Relaxed structures: Im-3m Li(110) on I4/mcm Nb5Ge3(211)

9 cells of Li(110) on 1 of Nb5Ge3(211), with [3-31] along [1-1-1]; the film is strained by +1.5% and −0.2% in the plane and −0.5% along its normal. The learned potential PET-MAD placed the film on the substrate, for up to three pairs of terminations. DFT then relaxed up to 6 Å on each side of the interface, with the rest of the substrate held and the rest of the film rigid, and the same atoms of each slab alone.

The interface (24 Ge, 45 Li and 40 Nb atoms), relaxed in r2SCAN+rVV10:
109
Lattice="7.6284 0 0 2.5804 10.1992 0 0 0 38.4" pbc="T T F"
Ge 8.477 5.017 7.235
Nb 6.224 6.414 7.475
Ge 3.994 2.682 7.798
Ge 3.912 7.814 7.786
Nb 8.901 7.897 7.922
Nb 6.322 3.801 8.428
Nb 3.291 5.202 8.407
Nb 5.435 0.448 8.693
Nb 1.427 3.074 9.066
Ge 2.937 0.916 9.35
Nb 6.118 8.46 9.263
Nb 3.112 9.909 9.297
Nb 8.131 6.102 9.652
Ge 5.412 5.708 10.022
Ge 6.864 1.829 10.446
Nb 3.287 7.284 10.463
Ge 8.534 8.574 10.512
Nb 4.385 3.006 10.551
Ge 2.298 4.607 11.063
Nb 7.274 4.322 11.347
Ge 4.745 9.437 11.354
Nb 4.57 0.349 11.671
Nb 1.634 1.825 11.734
Nb 6.32 7.322 11.985
Nb 9.919 9.83 12.423
Nb 4.431 5.09 12.624
Nb 9.051 6.619 12.643
Nb 6.394 2.606 13.045
Ge 3.87 7.706 13.045
Ge 3.726 2.316 13.333
Nb 1.59 3.879 13.826
Ge 6.825 5.137 13.882
Ge 7.685 8.562 13.908
Nb 5.291 9.82 13.964
Ge 0.575 1.183 14.457
Nb 5.534 0.894 14.745
Ge 3.01 5.993 14.745
Nb 5.454 7.086 15.13
Nb 2.457 8.619 15.153
Nb 4.588 3.891 15.363
Nb 8.194 6.374 15.809
Nb 2.704 1.674 16.005
Nb 7.343 3.172 16.1
Ge 2.143 4.274 16.445
Nb 7.227 9.366 16.434
Ge 4.577 9.091 16.736
Nb 7.554 0.518 17.25
Ge 5.093 1.675 17.297
Ge 5.992 5.162 17.27
Nb 3.579 6.404 17.385
Ge 9.068 7.992 17.759
Nb 6.375 7.63 18.167
Ge 1.35 2.578 18.289
Nb 3.8 3.723 18.439
Nb 8.386 5.23 18.544
Nb 2.895 0.458 18.718
Nb 6.498 3.039 19.108
Nb 8.181 9.924 19.319
Nb 3.551 8.505 19.364
Nb 5.651 5.81 19.864
Ge 0.31 0.846 20.007
Ge 3.001 5.714 20.123
Nb 8.44 7.316 20.336
Ge 6.044 8.663 20.641
Li 1.909 2.965 20.726
Li 4.28 1.279 21.379
Li 7.668 4.736 21.47
Li 4.653 3.966 21.568
Li 1.822 0.024 21.82
Li 3.869 7.324 21.922
Li 6.954 2.087 21.989
Li 9.365 9.397 21.992
Li 6.619 7.111 22.701
Li 2.416 5.13 22.851
Li 6.847 9.806 23.771
Li 2.004 2.065 23.931
Li 4.828 2.678 24.19
Li 7.462 4.204 24.219
Li 9.047 7.407 24.188
Li 4.836 5.737 24.265
Li 4.061 8.767 24.362
Li 7.009 0.66 24.471
Li 1.762 0.066 26.67
Li 4.591 1.2 26.67
Li 7.421 2.333 26.67
Li 2.622 3.466 26.67
Li 5.452 4.599 26.67
Li 8.281 5.733 26.67
Li 3.482 6.866 26.67
Li 6.312 7.999 26.67
Li 9.141 9.132 26.67
Li 6.989 0.638 29.077
Li 2.19 1.771 29.077
Li 5.019 2.905 29.077
Li 7.849 4.038 29.077
Li 3.05 5.171 29.077
Li 5.879 6.304 29.077
Li 8.709 7.437 29.077
Li 3.91 8.571 29.077
Li 6.739 9.704 29.077
Li 1.745 0.08 31.429
Li 4.575 1.213 31.429
Li 7.404 2.346 31.429
Li 2.606 3.48 31.429
Li 5.435 4.613 31.429
Li 8.264 5.746 31.429
Li 3.466 6.879 31.429
Li 6.295 8.012 31.429
Li 9.125 9.146 31.429

The slab of I4/mcm Nb5Ge3(211) alone (24 Ge and 40 Nb atoms), relaxed in r2SCAN+rVV10:
64
Lattice="7.6284 0 0 2.5804 10.1992 0 0 0 26.88" pbc="T T F"
Ge 8.477 5.017 6.783
Nb 6.224 6.414 7.023
Ge 3.994 2.682 7.347
Ge 3.912 7.814 7.334
Nb 8.901 7.897 7.471
Nb 6.322 3.801 7.976
Nb 3.291 5.202 7.956
Nb 5.435 0.448 8.242
Nb 1.427 3.074 8.614
Nb 6.118 8.46 8.811
Nb 3.112 9.909 8.846
Ge 2.937 0.916 8.898
Nb 8.131 6.102 9.2
Ge 5.412 5.708 9.571
Ge 6.864 1.829 9.994
Nb 3.287 7.284 10.012
Nb 4.385 3.006 10.1
Ge 8.534 8.574 10.06
Ge 2.298 4.607 10.611
Nb 7.274 4.322 10.896
Ge 4.745 9.437 10.902
Nb 4.57 0.349 11.219
Nb 1.634 1.825 11.283
Nb 6.32 7.322 11.533
Nb 9.919 9.83 11.971
Nb 4.431 5.09 12.172
Nb 9.051 6.619 12.191
Nb 6.394 2.606 12.594
Ge 3.87 7.706 12.594
Ge 3.726 2.316 12.881
Nb 1.59 3.879 13.375
Ge 6.825 5.137 13.43
Ge 7.685 8.562 13.457
Nb 5.291 9.82 13.512
Ge 0.575 1.183 14.006
Nb 5.534 0.894 14.293
Ge 3.01 5.993 14.293
Nb 5.465 7.081 14.664
Nb 2.456 8.624 14.694
Nb 4.585 3.891 14.917
Nb 8.197 6.38 15.367
Nb 2.673 1.663 15.592
Nb 7.362 3.142 15.69
Ge 2.141 4.263 16.004
Nb 7.23 9.371 15.99
Ge 4.582 9.067 16.282
Nb 7.548 0.514 16.777
Ge 6.003 5.135 16.811
Ge 5.056 1.672 16.892
Nb 3.615 6.418 16.883
Ge 9.094 8.011 17.331
Nb 6.399 7.588 17.68
Ge 1.384 2.582 18.032
Nb 3.793 3.827 18.036
Nb 8.391 5.246 18.094
Nb 2.864 0.415 18.248
Nb 6.509 3.019 18.632
Nb 8.174 9.902 18.912
Nb 3.63 8.473 18.952
Nb 5.576 5.803 19.383
Ge 0.29 0.773 19.556
Ge 2.961 5.874 19.594
Nb 8.307 7.3 19.875
Ge 6.036 8.66 20.122

The strained slab of Im-3m Li(110) alone (45 Li atoms), relaxed in r2SCAN+rVV10:
45
Lattice="7.6284 0 0 2.5804 10.1992 0 0 0 23.04" pbc="T T F"
Li 1.596 0.058 6.764
Li 4.426 1.191 6.764
Li 7.255 2.324 6.764
Li 2.456 3.458 6.764
Li 5.286 4.591 6.764
Li 8.115 5.724 6.764
Li 3.316 6.857 6.764
Li 6.146 7.991 6.764
Li 8.975 9.124 6.764
Li 6.839 0.616 9.115
Li 2.04 1.749 9.115
Li 4.869 2.882 9.115
Li 7.699 4.016 9.115
Li 2.9 5.149 9.115
Li 5.729 6.282 9.115
Li 8.559 7.415 9.115
Li 3.76 8.549 9.115
Li 6.59 9.682 9.115
Li 1.614 0.043 11.517
Li 4.443 1.176 11.517
Li 7.273 2.309 11.517
Li 2.474 3.443 11.517
Li 5.304 4.576 11.517
Li 8.133 5.709 11.517
Li 3.334 6.843 11.517
Li 6.164 7.976 11.517
Li 8.993 9.109 11.517
Li 6.84 0.615 13.923
Li 2.042 1.748 13.923
Li 4.871 2.881 13.923
Li 7.701 4.014 13.923
Li 2.902 5.148 13.923
Li 5.731 6.281 13.923
Li 8.561 7.414 13.923
Li 3.762 8.547 13.923
Li 6.591 9.681 13.923
Li 1.597 0.057 16.276
Li 4.427 1.19 16.276
Li 7.256 2.323 16.276
Li 2.458 3.456 16.276
Li 5.287 4.59 16.276
Li 8.117 5.723 16.276
Li 3.318 6.856 16.276
Li 6.147 7.989 16.276
Li 8.977 9.123 16.276

The interface (24 Ge, 45 Li and 40 Nb atoms), relaxed in r2SCAN+rVV10:
109
Lattice="7.6284 0 0 2.5804 10.1992 0 0 0 38.4" pbc="T T F"
Ge 3.816 2.727 7.332
Ge 3.914 7.807 7.369
Nb 8.942 8.032 7.551
Nb 3.185 5.27 8.018
Nb 6.197 3.561 8.136
Nb 5.412 0.522 8.267
Nb 1.358 3.009 8.695
Nb 6.128 8.446 8.749
Ge 2.909 0.87 8.87
Nb 3.079 9.916 8.864
Nb 8.205 6.087 9.064
Ge 5.426 5.714 9.471
Nb 3.269 7.257 10.009
Ge 6.848 1.766 10.087
Nb 4.393 3.005 10.058
Ge 8.502 8.544 10.096
Ge 2.294 4.615 10.616
Nb 7.274 4.346 10.835
Ge 4.753 9.422 10.866
Nb 4.558 0.338 11.208
Nb 1.639 1.824 11.262
Nb 6.31 7.31 11.473
Nb 9.925 9.823 11.961
Nb 4.435 5.087 12.166
Nb 9.033 6.621 12.19
Nb 6.394 2.606 12.57
Ge 3.87 7.706 12.57
Ge 3.726 2.316 12.858
Nb 1.59 3.879 13.351
Ge 6.825 5.137 13.407
Ge 7.685 8.562 13.433
Nb 5.291 9.82 13.489
Ge 0.575 1.183 13.982
Nb 5.534 0.894 14.27
Ge 3.01 5.993 14.27
Nb 5.458 7.08 14.673
Nb 2.45 8.609 14.691
Nb 4.598 3.886 14.88
Nb 8.197 6.372 15.338
Nb 2.719 1.673 15.532
Nb 7.35 3.188 15.589
Ge 2.161 4.28 15.98
Nb 7.241 9.374 15.971
Ge 4.584 9.107 16.263
Nb 7.508 0.462 16.809
Ge 5.115 1.717 16.791
Ge 5.991 5.091 16.832
Nb 3.608 6.396 16.91
Ge 9.072 7.989 17.314
Nb 6.385 7.6 17.641
Ge 1.287 2.523 17.672
Nb 3.746 3.65 18.078
Nb 8.437 5.188 18.113
Nb 2.877 0.486 18.283
Nb 6.491 2.974 18.734
Nb 3.554 8.47 18.897
Nb 8.197 9.972 18.92
Nb 5.762 5.824 19.401
Ge 0.403 0.832 19.588
Ge 3.071 5.784 19.647
Nb 8.381 7.274 19.872
Nb 1.776 3.243 20.114
Ge 5.977 8.528 20.072
Ge 4.261 1.938 20.191
Li 2.184 0.319 21.253
Li 4.442 4.166 21.251
Li 6.66 1.87 21.472
Li 7.2 4.652 21.537
Li 4.261 7.261 21.562
Li 9.852 9.183 21.554
Li 7.31 10.019 21.642
Li 2.061 5.768 22.026
Li 6.896 7.496 22.25
Li 3.634 2.08 22.975
Li 1.577 3.743 23.818
Li 0.649 0.816 23.92
Li 4.415 5.452 24.021
Li 6.242 3.027 24.136
Li 2.213 7.753 24.051
Li 5.128 8.799 24.094
Li 7.424 6.066 24.285
Li 7.975 9.948 24.269
Li 3.057 0.19 26.54
Li 5.886 1.323 26.54
Li 1.087 2.456 26.54
Li 3.917 3.59 26.54
Li 6.746 4.723 26.54
Li 1.948 5.856 26.54
Li 4.777 6.989 26.54
Li 7.607 8.123 26.54
Li 2.808 9.256 26.54
Li 0.655 0.762 28.946
Li 3.485 1.895 28.946
Li 6.314 3.028 28.946
Li 1.515 4.161 28.946
Li 4.345 5.295 28.946
Li 7.174 6.428 28.946
Li 2.375 7.561 28.946
Li 5.205 8.694 28.946
Li 8.034 9.828 28.946
Li 3.04 0.203 31.299
Li 5.87 1.337 31.299
Li 1.071 2.47 31.299
Li 3.9 3.603 31.299
Li 6.73 4.736 31.299
Li 1.931 5.87 31.299
Li 4.761 7.003 31.299
Li 7.59 8.136 31.299
Li 2.791 9.269 31.299

The slab of I4/mcm Nb5Ge3(211) alone (24 Ge and 40 Nb atoms), relaxed in r2SCAN+rVV10:
64
Lattice="7.6284 0 0 2.5804 10.1992 0 0 0 25.92" pbc="T T F"
Ge 3.816 2.727 6.561
Ge 3.914 7.807 6.598
Nb 8.942 8.032 6.78
Nb 3.185 5.27 7.247
Nb 6.197 3.561 7.365
Nb 5.412 0.522 7.495
Nb 1.358 3.009 7.924
Nb 6.128 8.446 7.978
Ge 2.909 0.87 8.099
Nb 3.079 9.916 8.092
Nb 8.205 6.087 8.293
Ge 5.426 5.714 8.7
Nb 3.269 7.257 9.238
Ge 6.848 1.766 9.316
Nb 4.393 3.005 9.287
Ge 8.502 8.544 9.325
Ge 2.294 4.615 9.845
Nb 7.274 4.346 10.064
Ge 4.753 9.422 10.095
Nb 4.558 0.338 10.437
Nb 1.639 1.824 10.491
Nb 6.31 7.31 10.702
Nb 9.925 9.823 11.191
Nb 4.435 5.087 11.395
Nb 9.033 6.621 11.419
Nb 6.394 2.606 11.799
Ge 3.87 7.706 11.799
Ge 3.726 2.316 12.087
Nb 1.59 3.879 12.58
Ge 6.825 5.137 12.636
Ge 7.685 8.562 12.662
Nb 5.291 9.82 12.718
Ge 0.575 1.183 13.211
Nb 5.534 0.894 13.499
Ge 3.01 5.993 13.499
Nb 5.458 7.08 13.902
Nb 2.45 8.609 13.92
Nb 4.598 3.886 14.11
Nb 8.189 6.379 14.578
Nb 2.728 1.667 14.754
Nb 7.326 3.177 14.827
Ge 2.134 4.282 15.179
Nb 7.248 9.362 15.219
Ge 4.593 9.103 15.51
Nb 7.493 0.445 16.038
Ge 5.104 1.689 16.039
Ge 5.991 5.101 16.073
Nb 3.6 6.421 16.113
Ge 9.078 7.985 16.577
Ge 1.305 2.492 16.887
Nb 6.39 7.566 16.908
Nb 3.758 3.714 17.218
Nb 8.408 5.167 17.35
Nb 2.88 0.453 17.559
Nb 6.531 2.908 17.945
Nb 3.594 8.465 18.165
Nb 8.214 9.916 18.22
Nb 5.631 5.783 18.671
Ge 0.457 0.848 18.848
Ge 2.983 5.828 18.87
Nb 8.27 7.242 19.1
Ge 4.367 1.987 19.245
Nb 2.058 3.268 19.22
Ge 5.999 8.544 19.353

The interface (24 Ge, 45 Li and 40 Nb atoms), relaxed in r2SCAN+rVV10:
109
Lattice="7.6284 0 0 2.5804 10.1992 0 0 0 38.4" pbc="T T F"
Ge 8.462 5.139 7.316
Nb 2.257 0.267 7.449
Ge 7.571 1.556 7.444
Nb 6.204 6.509 7.575
Ge 3.861 2.654 7.864
Ge 3.899 7.912 7.859
Nb 8.844 7.91 7.995
Nb 6.3 3.77 8.469
Nb 3.293 5.267 8.473
Nb 5.398 0.531 8.709
Nb 1.43 3.074 9.137
Nb 6.092 8.537 9.354
Nb 3.16 10.012 9.458
Ge 3.018 1.009 9.806
Nb 8.131 6.125 9.755
Ge 5.43 5.706 10.105
Ge 6.815 1.823 10.605
Nb 4.432 3.079 10.641
Nb 3.307 7.272 10.56
Ge 8.544 8.606 10.593
Ge 2.297 4.62 11.163
Nb 7.269 4.326 11.458
Ge 4.752 9.418 11.511
Nb 4.609 0.326 11.869
Nb 1.577 1.839 11.909
Nb 6.327 7.309 12.113
Nb 9.912 9.813 12.566
Nb 4.431 5.09 12.756
Nb 9.051 6.619 12.774
Nb 6.394 2.606 13.177
Ge 3.87 7.706 13.177
Ge 3.726 2.316 13.465
Nb 1.59 3.879 13.958
Ge 6.825 5.137 14.014
Ge 7.685 8.562 14.04
Nb 5.291 9.82 14.096
Ge 0.575 1.183 14.589
Nb 5.534 0.882 14.873
Ge 3.012 5.992 14.878
Nb 5.473 7.083 15.256
Nb 2.452 8.61 15.293
Nb 4.602 3.889 15.482
Nb 8.203 6.397 15.985
Nb 2.706 1.68 16.123
Nb 7.351 3.183 16.219
Ge 2.151 4.275 16.569
Nb 7.251 9.352 16.607
Ge 4.589 9.083 16.858
Nb 7.559 0.518 17.38
Ge 5.118 1.711 17.364
Ge 6.001 5.21 17.372
Nb 3.578 6.418 17.498
Ge 9.088 8.028 17.997
Ge 1.373 2.577 18.392
Nb 6.326 7.652 18.43
Nb 3.817 3.705 18.552
Nb 8.373 5.18 18.65
Nb 2.942 0.488 18.8
Nb 6.539 3.057 19.216
Nb 8.198 10.121 19.384
Nb 3.695 8.432 19.474
Nb 5.59 5.693 19.971
Ge 0.394 0.806 20.117
Ge 2.922 5.69 20.173
Li 8.591 7.377 20.554
Li 1.906 3.033 20.78
Li 6.318 8.446 21.33
Li 4.443 1.498 21.436
Li 8.025 5.095 21.72
Li 4.389 4.08 21.753
Li 2.01 0.135 21.856
Li 7.064 2.324 22.038
Li 9.503 9.556 22.015
Li 3.66 7.11 22.123
Li 6.039 6.092 23.68
Li 7 10.149 23.942
Li 2.222 2.183 23.985
Li 8.681 7.671 24.05
Li 2.838 5.134 24.082
Li 5.285 3.009 24.276
Li 4.314 8.68 24.29
Li 7.347 0.653 24.449
Li 1.967 0.195 26.628
Li 4.796 1.328 26.628
Li 7.626 2.461 26.628
Li 2.827 3.595 26.628
Li 5.656 4.728 26.628
Li 8.486 5.861 26.628
Li 3.687 6.994 26.628
Li 6.516 8.127 26.628
Li 9.346 9.261 26.628
Li 7.193 0.766 29.035
Li 2.394 1.9 29.035
Li 5.224 3.033 29.035
Li 8.053 4.166 29.035
Li 3.255 5.3 29.035
Li 6.084 6.433 29.035
Li 8.914 7.566 29.035
Li 4.115 8.699 29.035
Li 6.944 9.832 29.035
Li 1.95 0.208 31.387
Li 4.78 1.341 31.387
Li 7.609 2.475 31.387
Li 2.81 3.608 31.387
Li 5.64 4.741 31.387
Li 8.469 5.875 31.387
Li 3.67 7.008 31.387
Li 6.5 8.141 31.387
Li 9.329 9.274 31.387

The slab of I4/mcm Nb5Ge3(211) alone (24 Ge and 40 Nb atoms), relaxed in r2SCAN+rVV10:
64
Lattice="7.6284 0 0 2.5804 10.1992 0 0 0 25.92" pbc="T T F"
Ge 8.462 5.139 6.56
Nb 2.257 0.267 6.694
Ge 7.571 1.556 6.688
Nb 6.204 6.509 6.819
Ge 3.861 2.654 7.108
Ge 3.899 7.912 7.103
Nb 8.844 7.91 7.239
Nb 6.3 3.77 7.713
Nb 3.293 5.267 7.717
Nb 5.398 0.531 7.953
Nb 1.43 3.074 8.381
Nb 6.092 8.537 8.598
Nb 3.16 10.012 8.702
Ge 3.018 1.009 9.05
Nb 8.131 6.125 8.998
Ge 5.43 5.706 9.349
Ge 6.815 1.823 9.849
Nb 3.307 7.272 9.804
Ge 8.544 8.606 9.837
Nb 4.432 3.079 9.885
Ge 2.297 4.62 10.407
Nb 7.269 4.326 10.702
Ge 4.752 9.418 10.755
Nb 4.609 0.326 11.113
Nb 1.577 1.839 11.153
Nb 6.327 7.309 11.357
Nb 9.912 9.813 11.81
Nb 4.431 5.09 12
Nb 9.051 6.619 12.018
Nb 6.394 2.606 12.421
Ge 3.87 7.706 12.421
Ge 3.726 2.316 12.709
Nb 1.59 3.879 13.202
Ge 6.825 5.137 13.258
Ge 7.685 8.562 13.284
Nb 5.291 9.82 13.34
Ge 0.575 1.183 13.833
Nb 5.531 0.884 14.124
Ge 3.004 5.985 14.111
Nb 5.476 7.08 14.483
Nb 2.448 8.615 14.525
Nb 4.601 3.894 14.738
Nb 8.201 6.39 15.23
Nb 2.671 1.694 15.422
Nb 7.374 3.158 15.495
Ge 2.134 4.28 15.839
Nb 7.267 9.341 15.867
Ge 4.603 9.089 16.071
Nb 7.539 0.503 16.621
Ge 5.076 1.712 16.631
Ge 6.034 5.193 16.617
Nb 3.62 6.424 16.689
Ge 9.1 7.982 17.227
Nb 6.289 7.649 17.65
Nb 3.805 3.808 17.837
Ge 1.383 2.628 17.889
Nb 8.421 5.252 17.949
Nb 2.916 0.475 18.004
Nb 6.491 3.01 18.424
Nb 8.281 10.072 18.592
Nb 3.686 8.438 18.668
Nb 5.568 5.626 19.167
Ge 0.426 0.749 19.385
Ge 2.976 5.878 19.373
